Relaxed structures from a DFT study of the Σ57 (227)[1-10] symmetric tilt grain boundary in CsCl-type RuAl

They can include metastable forms and reference structures, such as a clean host or a free molecule. Learned potentials proposed many of the starting structures, and made any amorphous part.

One form of the boundary (64 Al and 64 Ru atoms), relaxed in r2SCAN:
128
Lattice="4.2186 0 0 -2.1093 15.925 0 0 0 25.8688" pbc="T T T"
Ru 1.055 10.215 0.087
Ru 3.164 3.237 0.327
Al -1.055 14.707 0.294
Al 1.055 7.727 0.609
Ru -1.055 12.187 0.922
Al 3.164 0.716 1.016
Ru 1.055 5.208 1.114
Al -1.055 9.654 1.45
Al 1.055 2.669 1.712
Ru 1.055 14.141 1.686
Ru 3.164 7.161 1.951
Al 1.055 11.61 2.265
Ru 1.055 0.159 2.447
Al 3.164 4.617 2.459
Ru 1.055 9.14 2.925
Ru 3.164 2.123 3.143
Al -1.055 13.617 3.098
Al 1.055 6.647 3.262
Ru -1.055 11.036 3.635
Ru 1.055 4.068 3.804
Al 1.055 15.487 3.888
Al -1.055 8.611 4.314
Ru 1.055 13.006 4.414
Al 1.055 1.602 4.507
Ru 3.164 6.113 4.548
Al 1.055 10.483 5.228
Al 3.164 3.551 5.28
Al -1.055 12.397 5.644
Ru -1.055 14.929 5.583
Al 1.055 5.476 5.696
Ru 1.055 7.97 5.827
Ru 3.164 1.126 5.856
Ru 3.164 5.466 6.982
Ru 1.055 12.533 6.959
Al 1.055 0.962 7.142
Ru 1.055 3.448 7.161
Al 3.164 7.953 7.281
Ru -1.055 10.459 7.303
Al 1.055 14.992 7.485
Al 1.055 6.002 8.272
Al -1.055 12.99 8.345
Ru 3.164 1.539 8.376
Ru 1.055 8.517 8.539
Al 3.164 3.964 8.951
Al 1.055 10.99 9.019
Ru -1.055 15.461 9.066
Ru 3.164 6.576 9.508
Al 1.055 2.111 9.679
Ru 1.055 13.548 9.695
Al -1.055 9.116 9.885
Ru 1.055 4.582 10.297
Al 3.164 0.102 10.438
Ru -1.055 11.57 10.454
Al 1.055 7.129 10.827
Ru 3.164 2.618 11.095
Al -1.055 14.071 11.162
Ru 1.055 9.629 11.292
Al 3.164 5.132 11.674
Ru 1.055 0.676 11.81
Al 1.055 12.134 11.87
Ru 3.164 7.682 12.169
Al 1.055 3.19 12.467
Ru 1.055 14.646 12.556
Al -1.055 10.192 12.67
Ru 1.055 5.71 13.021
Al 3.164 1.218 13.229
Ru -1.055 12.688 13.262
Al 1.055 8.198 13.544
Ru 3.164 3.738 13.856
Ru 1.055 10.718 14.049
Al -1.055 15.209 13.95
Al 3.164 6.271 14.384
Ru 1.055 1.784 14.62
Al 1.055 13.257 14.646
Ru -1.055 8.764 14.885
Al 1.055 4.315 15.2
Al -1.055 11.308 15.394
Ru 1.055 15.766 15.381
Ru 1.055 6.785 15.86
Al 3.164 2.308 16.033
Ru -1.055 13.802 16.078
Al 1.055 9.278 16.196
Ru 3.164 4.889 16.569
Ru 1.055 11.857 16.739
Al 1.055 0.438 16.822
Al 3.164 7.314 17.248
Ru 1.055 2.919 17.348
Al 1.055 14.323 17.441
Ru -1.055 9.812 17.482
Al 1.055 5.442 18.163
Al -1.055 12.375 18.214
Ru 3.164 0.996 18.517
Al 3.164 3.528 18.578
Al 1.055 10.449 18.631
Ru 1.055 7.955 18.761
Ru -1.055 14.799 18.79
Ru 1.055 3.392 19.893
Ru -1.055 10.459 19.917
Ru 1.055 12.477 20.095
Al 1.055 14.963 20.076
Ru 3.164 5.466 20.237
Al -1.055 7.972 20.216
Al 1.055 0.933 20.42
Al 1.055 9.923 21.206
Al 3.164 2.935 21.279
Ru -1.055 14.386 21.311
Ru 1.055 7.408 21.473
Al -1.055 11.961 21.885
Ru 3.164 0.464 22
Al 1.055 4.935 21.953
Ru -1.055 9.349 22.442
Ru 1.055 2.377 22.63
Al 1.055 13.814 22.614
Al 3.164 6.809 22.819
Ru 1.055 11.343 23.232
Ru 3.164 4.355 23.388
Al -1.055 15.823 23.373
Al 1.055 8.796 23.762
Ru -1.055 13.307 24.03
Al 3.164 1.854 24.097
Ru 1.055 6.296 24.227
Al -1.055 10.793 24.608
Ru 1.055 15.249 24.745
Al 1.055 3.791 24.805
Ru -1.055 8.243 25.103
Al 1.055 12.735 25.401
Ru 1.055 1.279 25.491
Al 3.164 5.733 25.605

One form of the boundary (64 Al and 64 Ru atoms), relaxed in r2SCAN:
128
Lattice="4.2186 0 0 -2.1093 15.925 0 0 0 25.8688" pbc="T T T"
Ru 1.055 10.718 0.199
Al -1.055 15.21 0.297
Ru 3.164 3.738 0.391
Al 1.055 8.198 0.704
Al 3.164 1.218 1.019
Ru -1.055 12.688 0.986
Ru 1.055 5.71 1.227
Al -1.055 10.192 1.577
Ru 1.055 14.646 1.691
Al 1.055 3.19 1.781
Ru 3.164 7.682 2.079
Ru 1.055 0.676 2.437
Al 1.055 12.134 2.377
Al 3.164 5.132 2.574
Ru 1.055 9.629 2.955
Al -1.055 14.071 3.085
Ru 3.164 2.618 3.152
Al 1.055 7.129 3.42
Al 3.164 0.102 3.809
Ru -1.055 11.571 3.794
Ru 1.055 4.582 3.95
Al -1.055 9.116 4.363
Al 1.055 2.111 4.568
Ru 1.055 13.548 4.552
Ru 3.164 6.576 4.74
Al 1.055 10.99 5.229
Ru -1.055 15.462 5.182
Al 3.164 3.965 5.297
Ru 1.055 8.518 5.709
Ru 3.164 1.539 5.871
Al -1.055 12.99 5.903
Al 1.055 6.002 5.976
Al 1.055 14.993 6.762
Ru -1.055 10.459 6.944
Al 3.164 7.953 6.966
Al 1.055 0.963 7.105
Ru 1.055 3.448 7.087
Ru 3.164 5.466 7.265
Ru 1.055 12.533 7.289
Ru 3.164 1.126 8.392
Ru 1.055 7.97 8.421
Al 1.055 5.476 8.551
Al -1.055 12.397 8.604
Ru -1.055 14.929 8.664
Al 3.164 3.55 8.968
Al 1.055 10.483 9.019
Al 1.055 1.602 9.741
Ru 3.164 6.113 9.7
Ru 1.055 13.006 9.834
Al -1.055 8.611 9.934
Ru 1.055 4.068 10.443
Al 1.055 15.487 10.36
Ru -1.055 11.036 10.612
Al 1.055 6.647 10.986
Ru 3.164 2.123 11.104
Al -1.055 13.617 11.149
Ru 1.055 9.14 11.322
Ru 1.055 0.159 11.801
Al 3.164 4.617 11.788
Al 1.055 11.61 11.982
Ru 3.164 7.161 12.297
Al 1.055 2.668 12.536
Ru 1.055 14.14 12.562
Al -1.055 9.654 12.798
Ru 1.055 5.207 13.133
Al 3.164 0.715 13.232
Ru -1.055 12.187 13.326
Al 1.055 7.727 13.638
Ru 3.164 3.237 13.92
Al -1.055 14.707 13.953
Ru 1.055 10.215 14.161
Al 3.164 5.733 14.512
Ru 1.055 1.279 14.626
Al 1.055 12.735 14.715
Ru -1.055 8.243 15.013
Al 1.055 3.791 15.312
Ru 1.055 15.249 15.372
Al -1.055 10.793 15.508
Ru 1.055 6.296 15.889
Al 3.164 1.854 16.02
Ru -1.055 13.307 16.087
Al 1.055 8.796 16.355
Ru 3.164 4.354 16.728
Al -1.055 15.823 16.743
Ru 1.055 11.343 16.885
Al 3.164 6.809 17.297
Ru 1.055 2.377 17.487
Al 1.055 13.814 17.502
Ru -1.055 9.349 17.674
Ru 3.164 0.463 18.116
Al 1.055 4.935 18.163
Al -1.055 11.961 18.231
Ru 1.055 7.407 18.643
Al 3.164 2.935 18.837
Ru -1.055 14.386 18.806
Al 1.055 9.923 18.91
Al 1.055 0.933 19.697
Ru 3.164 5.466 19.879
Al -1.055 7.972 19.9
Ru 1.055 12.477 20.021
Al 1.055 14.963 20.04
Ru 1.055 3.392 20.223
Ru -1.055 10.459 20.2
Ru -1.055 14.799 21.326
Ru 1.055 7.955 21.355
Al 3.164 3.528 21.538
Al 1.055 10.449 21.486
Ru 3.164 0.996 21.599
Al -1.055 12.375 21.902
Al 1.055 5.442 21.954
Ru -1.055 9.812 22.634
Al 1.055 14.323 22.675
Ru 1.055 2.919 22.768
Al 3.164 7.314 22.868
Al 1.055 0.439 23.294
Ru 1.055 11.857 23.378
Ru 3.164 4.889 23.547
Al 1.055 9.278 23.92
Ru -1.055 13.802 24.039
Al 3.164 2.308 24.084
Ru 1.055 6.785 24.257
Al -1.055 11.309 24.723
Ru 1.055 15.766 24.735
Al 1.055 4.315 24.917
Ru -1.055 8.764 25.231
Ru 1.055 1.785 25.496
Al 1.055 13.257 25.47
Al 3.164 6.271 25.732

One form of the boundary (64 Al and 64 Ru atoms), relaxed in r2SCAN:
128
Lattice="4.2186 0 0 -2.1093 15.925 0 0 0 25.8688" pbc="T T T"
Ru 1.055 10.215 0.196
Ru 3.164 3.237 0.437
Al -1.055 14.707 0.403
Al 1.055 7.727 0.719
Ru -1.055 12.187 1.031
Al 3.164 0.716 1.125
Ru 1.055 5.207 1.224
Al -1.055 9.654 1.559
Al 1.055 2.669 1.821
Ru 1.055 14.141 1.795
Ru 3.164 7.161 2.06
Al 1.055 11.61 2.375
Ru 1.055 0.159 2.556
Al 3.164 4.617 2.569
Ru 1.055 9.14 3.035
Al -1.055 13.617 3.207
Ru 3.164 2.123 3.252
Al 1.055 6.647 3.371
Ru -1.055 11.036 3.744
Ru 1.055 4.068 3.914
Al 1.055 15.487 3.997
Al -1.055 8.611 4.423
Ru 1.055 13.006 4.523
Al 1.055 1.602 4.616
Ru 3.164 6.113 4.657
Al 1.055 10.483 5.337
Al 3.164 3.55 5.389
Ru -1.055 14.929 5.692
Al 1.055 5.476 5.806
Al -1.055 12.397 5.753
Ru 1.055 7.97 5.936
Ru 3.164 1.126 5.965
Ru 3.164 5.466 7.092
Ru 1.055 12.533 7.068
Al 1.055 0.962 7.251
Ru 1.055 3.448 7.27
Al 3.164 7.953 7.391
Ru -1.055 10.459 7.412
Al 1.055 14.992 7.594
Al 1.055 6.002 8.381
Ru 3.164 1.539 8.485
Al -1.055 12.99 8.454
Ru 1.055 8.517 8.648
Al 3.164 3.964 9.06
Al 1.055 10.99 9.128
Ru -1.055 15.461 9.175
Ru 3.164 6.576 9.617
Al 1.055 2.111 9.789
Ru 1.055 13.548 9.805
Al -1.055 9.116 9.994
Ru 1.055 4.582 10.406
Al 3.164 0.102 10.548
Ru -1.055 11.57 10.563
Al 1.055 7.129 10.937
Ru 3.164 2.618 11.205
Al -1.055 14.071 11.272
Ru 1.055 9.629 11.402
Al 3.164 5.132 11.783
Ru 1.055 0.676 11.919
Al 1.055 12.134 11.98
Ru 3.164 7.682 12.278
Al 1.055 3.19 12.576
Ru 1.055 14.646 12.665
Al -1.055 10.192 12.78
Ru 1.055 5.71 13.13
Al 3.164 1.218 13.338
Ru -1.055 12.688 13.371
Al 1.055 8.198 13.653
Ru 3.164 3.738 13.966
Al -1.055 15.209 14.059
Ru 1.055 10.718 14.158
Al 3.164 6.271 14.494
Ru 1.055 1.784 14.73
Al 1.055 13.257 14.756
Ru -1.055 8.764 14.995
Al 1.055 4.315 15.309
Al -1.055 11.308 15.503
Ru 1.055 15.766 15.49
Ru 1.055 6.785 15.969
Al 3.164 2.308 16.142
Ru -1.055 13.802 16.187
Al 1.055 9.278 16.306
Ru 3.164 4.889 16.679
Ru 1.055 11.857 16.848
Al 1.055 0.438 16.931
Al 3.164 7.314 17.357
Ru 1.055 2.919 17.457
Ru -1.055 9.812 17.592
Al 1.055 14.323 17.551
Al 1.055 5.442 18.272
Al -1.055 12.375 18.324
Ru 3.164 0.996 18.627
Al 3.164 3.528 18.688
Al 1.055 10.449 18.74
Ru 1.055 7.955 18.87
Ru -1.055 14.799 18.899
Ru 1.055 3.392 20.002
Ru -1.055 10.459 20.026
Ru 1.055 12.477 20.204
Al 1.055 14.963 20.186
Ru 3.164 5.466 20.346
Al -1.055 7.972 20.325
Al 1.055 0.933 20.529
Al 1.055 9.923 21.316
Al 3.164 2.935 21.389
Ru -1.055 14.386 21.42
Ru 1.055 7.408 21.582
Al -1.055 11.961 21.994
Ru 3.164 0.464 22.109
Al 1.055 4.935 22.062
Ru -1.055 9.349 22.551
Ru 1.055 2.377 22.739
Al 1.055 13.814 22.723
Al 3.164 6.809 22.928
Ru 1.055 11.343 23.341
Ru 3.164 4.355 23.497
Al -1.055 15.823 23.482
Al 1.055 8.796 23.871
Ru -1.055 13.307 24.139
Al 3.164 1.854 24.206
Ru 1.055 6.296 24.336
Al -1.055 10.793 24.717
Al 1.055 3.791 24.914
Ru 1.055 15.249 24.854
Ru -1.055 8.243 25.212
Al 1.055 12.735 25.51
Ru 1.055 1.279 25.6
Al 3.164 5.733 25.714

One form of the boundary (64 Al and 64 Ru atoms), relaxed in r2SCAN:
128
Lattice="4.2186 0 0 -2.1093 15.925 0 0 0 25.8688" pbc="T T T"
Ru 1.055 9.629 0.162
Al -1.055 14.071 0.292
Ru 3.164 2.618 0.359
Al 1.055 7.129 0.627
Al 3.164 0.101 1.016
Ru -1.055 11.57 1.001
Ru 1.055 4.581 1.157
Al -1.055 9.116 1.57
Al 1.055 2.111 1.775
Ru 1.055 13.548 1.759
Ru 3.164 6.576 1.947
Al 1.055 10.99 2.436
Ru -1.055 15.461 2.389
Al 3.164 3.964 2.504
Ru 1.055 8.517 2.916
Ru 3.164 1.539 3.078
Al -1.055 12.989 3.109
Al 1.055 6.002 3.182
Al 1.055 14.992 3.97
Al 3.164 7.953 4.173
Ru -1.055 10.459 4.152
Al 1.055 0.962 4.312
Ru 1.055 3.448 4.294
Ru 3.164 5.466 4.472
Ru 1.055 12.533 4.496
Ru 3.164 1.126 5.599
Ru 1.055 7.97 5.627
Al 1.055 5.476 5.758
Al -1.055 12.397 5.81
Ru -1.055 14.929 5.872
Al 3.164 3.551 6.175
Al 1.055 10.483 6.226
Al 1.055 1.603 6.947
Ru 3.164 6.114 6.906
Ru 1.055 13.006 7.041
Al -1.055 8.612 7.14
Al 1.055 15.487 7.567
Ru 1.055 4.068 7.65
Ru -1.055 11.036 7.819
Al 1.055 6.647 8.192
Ru 3.164 2.123 8.311
Al -1.055 13.617 8.356
Ru 1.055 9.14 8.529
Ru 1.055 0.16 9.008
Al 3.164 4.617 8.995
Al 1.055 11.611 9.189
Ru 3.164 7.161 9.503
Al 1.055 2.669 9.742
Ru 1.055 14.141 9.769
Al -1.055 9.654 10.004
Ru 1.055 5.208 10.34
Al 3.164 0.716 10.439
Ru -1.055 12.188 10.532
Al 1.055 7.728 10.845
Ru 3.164 3.237 11.127
Al -1.055 14.707 11.16
Ru 1.055 10.215 11.368
Al 3.164 5.733 11.718
Ru 1.055 1.28 11.833
Al 1.055 12.736 11.922
Ru -1.055 8.244 12.22
Al 1.055 3.791 12.518
Ru 1.055 15.249 12.579
Al -1.055 10.793 12.715
Ru 1.055 6.296 13.096
Al 3.164 1.854 13.226
Ru -1.055 13.307 13.293
Al 1.055 8.796 13.561
Ru 3.164 4.355 13.935
Al -1.055 15.824 13.95
Ru 1.055 11.344 14.092
Al 3.164 6.809 14.504
Ru 1.055 2.377 14.693
Al 1.055 13.814 14.709
Ru -1.055 9.349 14.881
Ru 3.164 0.464 15.323
Al 1.055 4.935 15.37
Al -1.055 11.961 15.438
Ru 1.055 7.408 15.85
Al 3.164 2.936 16.044
Ru -1.055 14.386 16.013
Al 1.055 9.923 16.117
Al 1.055 0.933 16.904
Ru 3.164 5.466 17.087
Al -1.055 7.972 17.107
Ru 1.055 12.477 17.228
Al 1.055 14.963 17.247
Ru 1.055 3.392 17.43
Ru -1.055 10.459 17.406
Ru -1.055 14.799 18.533
Ru 1.055 7.955 18.562
Al 3.164 3.528 18.745
Al 1.055 10.449 18.692
Ru 3.164 0.996 18.806
Al -1.055 12.374 19.109
Al 1.055 5.442 19.161
Ru -1.055 9.811 19.841
Al 1.055 14.323 19.882
Ru 1.055 2.919 19.975
Al 3.164 7.313 20.075
Al 1.055 0.438 20.501
Ru 1.055 11.857 20.584
Ru 3.164 4.889 20.754
Al 1.055 9.278 21.127
Ru -1.055 13.802 21.246
Al 3.164 2.308 21.291
Ru 1.055 6.785 21.463
Al -1.055 11.308 21.929
Ru 1.055 15.765 21.942
Al 1.055 4.314 22.124
Ru -1.055 8.764 22.438
Ru 1.055 1.784 22.703
Al 1.055 13.256 22.677
Al 3.164 6.271 22.939
Ru 1.055 10.717 23.274
Al -1.055 15.209 23.373
Ru 3.164 3.737 23.467
Al 1.055 8.197 23.779
Al 3.164 1.218 24.095
Ru -1.055 12.688 24.062
Ru 1.055 5.71 24.302
Al -1.055 10.192 24.653
Ru 1.055 14.645 24.767
Al 1.055 3.189 24.856
Ru 3.164 7.681 25.155
Ru 1.055 0.676 25.513
Al 1.055 12.134 25.453
Al 3.164 5.132 25.65

One form of the boundary (64 Al and 64 Ru atoms), relaxed in r2SCAN:
128
Lattice="4.2186 0 0 -2.1093 15.925 0 0 0 25.8689" pbc="T T T"
Ru 1.055 10.718 0.285
Al -1.055 15.21 0.384
Ru 3.164 3.738 0.478
Al 1.055 8.198 0.79
Al 3.164 1.219 1.105
Ru -1.055 12.688 1.072
Ru 1.055 5.71 1.313
Al -1.055 10.192 1.663
Ru 1.055 14.646 1.778
Al 1.055 3.19 1.867
Ru 3.164 7.682 2.165
Ru 1.055 0.676 2.524
Al 1.055 12.135 2.463
Al 3.164 5.132 2.66
Ru 1.055 9.629 3.041
Ru 3.164 2.619 3.239
Al -1.055 14.072 3.171
Al 1.055 7.129 3.507
Al 3.164 0.102 3.895
Ru -1.055 11.571 3.88
Ru 1.055 4.582 4.037
Al -1.055 9.117 4.449
Ru 1.055 13.548 4.638
Al 1.055 2.112 4.655
Ru 3.164 6.577 4.826
Al 1.055 10.99 5.315
Ru -1.055 15.462 5.268
Al 3.164 3.965 5.383
Ru 1.055 8.518 5.795
Ru 3.164 1.539 5.958
Al -1.055 12.99 5.989
Al 1.055 6.003 6.062
Al 1.055 14.993 6.849
Ru -1.055 10.46 7.031
Al 3.164 7.953 7.052
Al 1.055 0.963 7.192
Ru 1.055 3.448 7.173
Ru 3.164 5.466 7.352
Ru 1.055 12.533 7.375
Ru 3.164 1.126 8.478
Ru 1.055 7.969 8.507
Al 1.055 5.476 8.638
Al -1.055 12.397 8.69
Ru -1.055 14.929 8.751
Al 3.164 3.55 9.054
Al 1.055 10.483 9.106
Al 1.055 1.602 9.827
Ru 3.164 6.113 9.786
Ru 1.055 13.006 9.92
Al -1.055 8.611 10.02
Al 1.055 15.486 10.446
Ru 1.055 4.068 10.53
Ru -1.055 11.036 10.699
Al 1.055 6.647 11.072
Ru 3.164 2.123 11.191
Al -1.055 13.616 11.236
Ru 1.055 9.14 11.408
Ru 1.055 0.159 11.887
Al 3.164 4.616 11.875
Al 1.055 11.61 12.069
Ru 3.164 7.16 12.383
Al 1.055 2.668 12.622
Ru 1.055 14.14 12.648
Al -1.055 9.653 12.884
Ru 1.055 5.207 13.22
Al 3.164 0.715 13.318
Ru -1.055 12.187 13.412
Al 1.055 7.727 13.725
Ru 3.164 3.237 14.007
Al -1.055 14.706 14.04
Ru 1.055 10.215 14.247
Al 3.164 5.733 14.598
Ru 1.055 1.279 14.712
Al 1.055 12.735 14.802
Ru -1.055 8.243 15.1
Al 1.055 3.79 15.398
Ru 1.055 15.249 15.458
Al -1.055 10.793 15.595
Ru 1.055 6.296 15.976
Al 3.164 1.853 16.106
Ru -1.055 13.307 16.173
Al 1.055 8.796 16.441
Ru 3.164 4.354 16.815
Al -1.055 15.823 16.83
Ru 1.055 11.343 16.971
Al 3.164 6.808 17.384
Ru 1.055 2.377 17.573
Al 1.055 13.813 17.589
Ru -1.055 9.349 17.761
Ru 3.164 0.463 18.203
Al 1.055 4.935 18.249
Al -1.055 11.96 18.318
Ru 1.055 7.407 18.73
Al 3.164 2.935 18.924
Ru -1.055 14.386 18.892
Al 1.055 9.922 18.997
Al 1.055 0.932 19.783
Ru 3.164 5.465 19.965
Al -1.055 7.972 19.987
Ru 1.055 12.477 20.107
Al 1.055 14.963 20.126
Ru 1.055 3.392 20.31
Ru -1.055 10.459 20.286
Ru 1.055 7.956 21.442
Ru -1.055 14.799 21.413
Al 3.164 3.528 21.624
Al 1.055 10.449 21.572
Ru 3.164 0.996 21.686
Al 1.055 5.442 22.04
Al -1.055 12.375 21.988
Ru -1.055 9.812 22.721
Al 1.055 14.323 22.761
Ru 1.055 2.919 22.855
Al 3.164 7.314 22.955
Al 1.055 0.439 23.381
Ru 1.055 11.857 23.464
Ru 3.164 4.889 23.633
Al 1.055 9.278 24.006
Ru -1.055 13.802 24.125
Al 3.164 2.309 24.17
Ru 1.055 6.785 24.343
Al -1.055 11.309 24.809
Ru 1.055 15.766 24.822
Al 1.055 4.315 25.003
Ru -1.055 8.765 25.318
Ru 1.055 1.785 25.583
Al 1.055 13.257 25.556
Al 3.164 6.272 25.818

The cleaved cell (64 Al and 64 Ru atoms, net moment 2.4 μB), relaxed in r2SCAN:
128
Lattice="4.2186 0 0 -2.1093 15.925 0 0 0 38.8688" pbc="T T F"
Ru 3.164 5.138 6.946
Al 1.055 1.238 7.068
Ru 1.055 11.922 7.302
Al 3.164 7.883 7.42
Ru 1.055 3.746 7.528
Al 1.055 15.068 7.791
Ru -1.054 10.538 7.909
Ru 3.164 1.633 8.187
Al 1.055 6.136 8.194
Al -1.054 13.03 8.476
Ru 1.055 8.603 8.564
Ru -1.054 15.527 8.973
Al 3.164 4.004 9.088
Ru 3.164 6.538 9.517
Al 1.055 10.949 9.48
Al 1.055 2.124 9.691
Ru 1.055 13.508 9.744
Al -1.054 9.04 10.09
Ru 1.055 4.621 10.323
Al 3.164 0.15 10.395
Ru -1.054 11.578 10.642
Al 1.055 7.125 10.851
Ru 3.164 2.61 11.129
Al -1.054 14.114 11.169
Ru 1.055 9.568 11.495
Al 3.164 5.128 11.723
Ru 1.055 0.689 11.824
Al 1.055 12.152 12.005
Ru 3.164 7.644 12.253
Al 1.055 3.19 12.494
Ru 1.055 14.675 12.565
Al -1.054 10.176 12.815
Ru 1.055 5.696 13.071
Al 3.164 1.224 13.266
Ru -1.054 12.716 13.338
Al 1.055 8.162 13.672
Ru 3.164 3.73 13.896
Al -1.054 15.223 13.987
Ru 1.055 10.719 14.156
Al 3.164 6.257 14.459
Ru 1.055 1.786 14.668
Al 1.055 13.283 14.702
Ru -1.054 8.749 14.994
Al 1.055 4.31 15.25
Ru 1.055 15.777 15.428
Al -1.054 11.324 15.474
Ru 1.055 6.771 15.959
Al 3.164 2.315 16.087
Ru -1.054 13.82 16.148
Al 1.055 9.275 16.289
Ru 3.164 4.886 16.629
Ru 1.055 11.884 16.815
Al 1.055 0.454 16.882
Al 3.164 7.313 17.342
Ru 1.055 2.928 17.406
Al 1.055 14.348 17.506
Ru -1.054 9.825 17.556
Al 1.055 5.44 18.261
Al -1.054 12.383 18.299
Ru 3.164 1.004 18.573
Al 3.164 3.533 18.646
Al 1.055 10.467 18.703
Ru 1.055 7.969 18.842
Ru -1.054 14.811 18.856
Ru 1.055 3.384 19.962
Ru -1.054 10.45 19.988
Al 1.055 14.981 20.146
Ru 1.055 12.493 20.159
Ru 3.164 5.456 20.324
Al -1.054 7.957 20.304
Al 1.055 0.937 20.49
Al 1.055 9.883 21.26
Al 3.164 2.948 21.361
Ru -1.054 14.398 21.378
Ru 1.055 7.382 21.566
Al -1.054 11.96 21.933
Al 1.055 4.918 22.039
Ru 3.164 0.477 22.082
Ru -1.054 9.326 22.514
Ru 1.055 2.376 22.714
Al 1.055 13.806 22.671
Al 3.164 6.795 22.919
Ru 1.055 11.322 23.27
Ru 3.164 4.341 23.494
Al -1.054 15.825 23.456
Al 1.055 8.775 23.841
Ru -1.054 13.291 24.073
Al 3.164 1.861 24.201
Ru 1.055 6.268 24.32
Al -1.054 10.771 24.657
Ru 1.055 15.244 24.803
Al 1.055 3.787 24.921
Ru -1.054 8.228 25.193
Al 1.055 12.705 25.419
Ru 1.055 1.295 25.581
Al 3.164 5.718 25.714
Ru 1.055 10.203 26.027
Al -1.054 14.7 26.193
Ru 3.164 3.247 26.343
Al 1.055 7.684 26.548
Ru -1.054 12.167 26.827
Al 3.164 0.722 26.935
Ru 1.055 5.184 27.129
Al -1.054 9.649 27.383
Ru 1.055 14.101 27.537
Al 1.055 2.699 27.733
Ru 3.164 7.116 27.909
Al 1.055 11.624 28.228
Ru 1.055 0.18 28.321
Al 3.164 4.634 28.554
Ru 1.055 9.092 28.759
Al -1.054 13.599 28.956
Ru 3.164 2.102 29.107
Al 1.055 6.572 29.28
Ru -1.054 11.051 29.626
Al 1.055 15.482 29.574
Ru 1.055 4.086 29.953
Al -1.054 8.521 30.057
Al 1.055 1.661 30.427
Ru 1.055 13.088 30.442
Ru 3.164 6.068 30.793
Al 1.055 10.569 30.869
Ru -1.054 15.217 31.117
Al 3.164 3.474 31.197
Ru 1.055 8.036 31.372
Al -1.054 12.697 31.553
Ru 3.164 0.742 31.681
Al 1.055 5.582 31.923

The cleaved cell (64 Al and 64 Ru atoms, net moment 0.7 μB), relaxed in r2SCAN:
128
Lattice="4.2186 0 0 -2.1093 15.925 0 0 0 38.8688" pbc="T T F"
Ru 3.164 2.858 6.549
Al 1.055 1.165 7.346
Ru 3.164 5.259 7.273
Ru 1.055 12.072 7.703
Al 3.164 7.956 7.821
Ru 1.055 3.654 7.85
Al 1.055 14.802 8.162
Ru -1.054 10.596 8.304
Ru 3.164 1.502 8.622
Al 1.055 6.092 8.562
Al -1.054 13.03 8.933
Ru 1.055 8.59 8.996
Al 3.164 4.011 9.404
Ru -1.054 15.512 9.355
Al 1.055 10.95 9.848
Ru 3.164 6.547 9.913
Al 1.055 2.098 10.081
Ru 1.055 13.484 10.263
Al -1.054 9.04 10.48
Ru 1.055 4.59 10.693
Al 3.164 0.074 10.852
Ru -1.054 11.558 11.069
Al 1.055 7.105 11.24
Ru 3.164 2.591 11.468
Al -1.054 14.103 11.613
Ru 1.055 9.556 11.894
Al 3.164 5.109 12.092
Ru 1.055 0.666 12.231
Al 1.055 12.111 12.447
Ru 3.164 7.625 12.652
Al 1.055 3.162 12.868
Ru 1.055 14.643 13.013
Al -1.054 10.144 13.231
Ru 1.055 5.672 13.452
Al 3.164 1.209 13.648
Ru -1.054 12.681 13.767
Al 1.055 8.138 14.067
Ru 3.164 3.71 14.269
Al -1.054 15.204 14.404
Ru 1.055 10.682 14.577
Al 3.164 6.233 14.843
Ru 1.055 1.767 15.057
Al 1.055 13.253 15.132
Ru -1.054 8.719 15.401
Al 1.055 4.281 15.633
Ru 1.055 15.76 15.837
Al -1.054 11.293 15.898
Ru 1.055 6.739 16.344
Al 3.164 2.299 16.475
Ru -1.054 13.802 16.562
Al 1.055 9.239 16.707
Ru 3.164 4.859 17.012
Ru 1.055 11.856 17.233
Al 1.055 0.439 17.284
Al 3.164 7.285 17.732
Ru 1.055 2.912 17.802
Al 1.055 14.33 17.916
Ru -1.054 9.794 17.975
Al 1.055 5.419 18.646
Al -1.054 12.369 18.706
Ru 3.164 0.994 18.98
Al 3.164 3.522 19.044
Al 1.055 10.44 19.117
Ru 1.055 7.933 19.236
Ru -1.054 14.8 19.266
Ru 1.055 3.374 20.365
Ru -1.054 10.451 20.401
Ru 1.055 12.484 20.566
Al 1.055 14.972 20.557
Ru 3.164 5.438 20.74
Al 3.164 7.945 20.694
Al 1.055 0.927 20.888
Al 1.055 9.874 21.668
Al 3.164 2.934 21.76
Ru -1.054 14.398 21.791
Ru 1.055 7.369 21.964
Al -1.054 11.962 22.342
Al 1.055 4.903 22.445
Ru 3.164 0.467 22.498
Ru -1.054 9.314 22.909
Ru 1.055 2.357 23.115
Al 1.055 13.803 23.086
Al 3.164 6.779 23.313
Ru 1.055 11.318 23.67
Ru 3.164 4.323 23.9
Al -1.054 15.817 23.876
Al 1.055 8.763 24.233
Ru -1.054 13.287 24.484
Al 3.164 1.852 24.614
Ru 1.055 6.252 24.717
Al -1.054 10.761 25.048
Ru 1.055 15.242 25.226
Al 1.055 3.771 25.322
Ru -1.054 8.211 25.578
Al 1.055 12.705 25.829
Ru 1.055 1.295 25.996
Al 3.164 5.701 26.111
Ru 1.055 10.193 26.41
Al -1.054 14.7 26.609
Ru 3.164 3.231 26.755
Al 1.055 7.667 26.934
Ru -1.054 12.16 27.218
Al 3.164 0.719 27.378
Ru 1.055 5.162 27.53
Al -1.054 9.635 27.753
Ru 1.055 14.11 27.96
Al 1.055 2.67 28.166
Ru 3.164 7.109 28.294
Al 1.055 11.621 28.608
Ru 1.055 0.155 28.742
Al 3.164 4.644 28.943
Ru 1.055 9.086 29.127
Al -1.054 13.569 29.337
Ru 3.164 2.105 29.593
Al 1.055 6.56 29.665
Ru -1.054 11.028 29.992
Al 1.055 15.523 30.091
Ru 1.055 4.053 30.393
Al -1.054 8.534 30.423
Al 1.055 1.542 30.835
Ru 1.055 13.069 30.829
Ru 3.164 6.133 31.181
Al 1.055 10.549 31.236
Ru -1.054 14.989 31.427
Al 3.164 3.685 31.523
Ru 1.055 8.042 31.757
Al -1.054 12.551 31.957
Al 1.055 5.603 32.32
